Relaxed structures: I4/mmm TiAl3(001) on Fm-3m NaCl(100)

1 cell of TiAl3(001) on 1 of NaCl(100), with [010] along [011]; the film is strained by +2.9% and +2.9% in the plane and −1.3% along its normal. The learned potential PET-MAD placed the film on the substrate, for up to three pairs of terminations. DFT then relaxed up to 6 Å on each side of the interface, with the rest of the substrate held and the rest of the film rigid, and the same atoms of each slab alone.

The interface (9 Al, 7 Cl, 7 Na and 3 Ti atoms), relaxed in r2SCAN+rVV10:
26
Lattice="3.9255 0 0 0 3.9255 0 0 0 43.2" pbc="T T F"
Cl 1.966 1.96 6.631
Na 0.003 3.925 6.737
Na 1.974 1.968 9.444
Cl 0.003 3.925 9.476
Na 0 0 12.243
Cl 1.963 1.963 12.243
Cl 0 0 15.018
Na 1.963 1.963 15.018
Na 0 0 17.794
Cl 1.963 1.963 17.794
Na 1.961 1.957 20.582
Cl 3.924 3.919 20.589
Cl 1.958 1.948 23.396
Na 3.921 3.91 23.363
Ti 1.957 1.945 26.062
Al 3.919 3.907 26.345
Al 3.919 1.944 28.263
Al 1.956 3.907 28.263
Al 1.956 1.944 30.372
Ti 3.918 3.906 30.351
Al 3.917 1.943 32.461
Al 1.957 3.906 32.461
Al 3.918 3.907 34.512
Ti 1.956 1.942 34.592
Al 3.916 1.946 36.575
Al 1.957 3.906 36.574

The strained slab of I4/mmm TiAl3(001) alone (9 Al and 3 Ti atoms), relaxed in r2SCAN+rVV10:
12
Lattice="3.9255 0 0 0 3.9255 0 0 0 24" pbc="T T F"
Al 3.916 3.902 6.771
Ti 1.953 1.939 6.851
Al 3.916 1.939 8.895
Al 1.953 3.902 8.895
Al 1.953 1.939 10.993
Ti 3.916 3.902 11.033
Al 3.915 1.94 13.124
Al 1.954 3.902 13.123
Al 3.915 3.904 15.174
Ti 1.953 1.938 15.254
Al 3.914 1.942 17.237
Al 1.955 3.902 17.236

The interface (9 Al, 7 Cl, 7 Na and 3 Ti atoms), relaxed in r2SCAN+rVV10:
26
Lattice="3.9255 0 0 0 3.9255 0 0 0 43.2" pbc="T T F"
Cl 1.966 1.96 6.505
Na 0.003 3.925 6.611
Na 1.974 1.968 9.319
Cl 0.003 3.925 9.35
Na 0 0 12.117
Cl 1.963 1.963 12.117
Cl 0 0 14.893
Na 1.963 1.963 14.893
Na 0 0 17.669
Cl 1.963 1.963 17.669
Cl 3.914 0.003 20.401
Na 1.951 1.966 20.42
Na 3.906 0.002 23.146
Cl 1.942 1.965 23.155
Al 1.921 1.997 26.401
Al 3.885 0.033 26.474
Ti 1.922 0.035 28.404
Al 3.885 1.997 28.5
Al 3.884 0.034 30.537
Al 1.922 1.997 30.535
Ti 3.885 1.997 32.62
Al 1.921 0.035 32.682
Al 3.884 0.034 34.802
Al 1.922 1.997 34.802
Ti 1.919 0.031 36.82
Al 3.883 1.994 36.921

The strained slab of I4/mmm TiAl3(001) alone (9 Al and 3 Ti atoms), relaxed in r2SCAN+rVV10:
12
Lattice="3.9255 0 0 0 3.9255 0 0 0 24" pbc="T T F"
Al 3.879 0.03 6.767
Al 1.917 1.993 6.767
Ti 1.916 0.03 8.722
Al 3.879 1.993 8.837
Al 3.879 0.032 10.858
Al 1.917 1.994 10.858
Ti 3.88 1.994 12.938
Al 1.917 0.032 13
Al 3.879 0.032 15.12
Al 1.918 1.995 15.12
Ti 1.915 0.029 17.138
Al 3.879 1.991 17.238
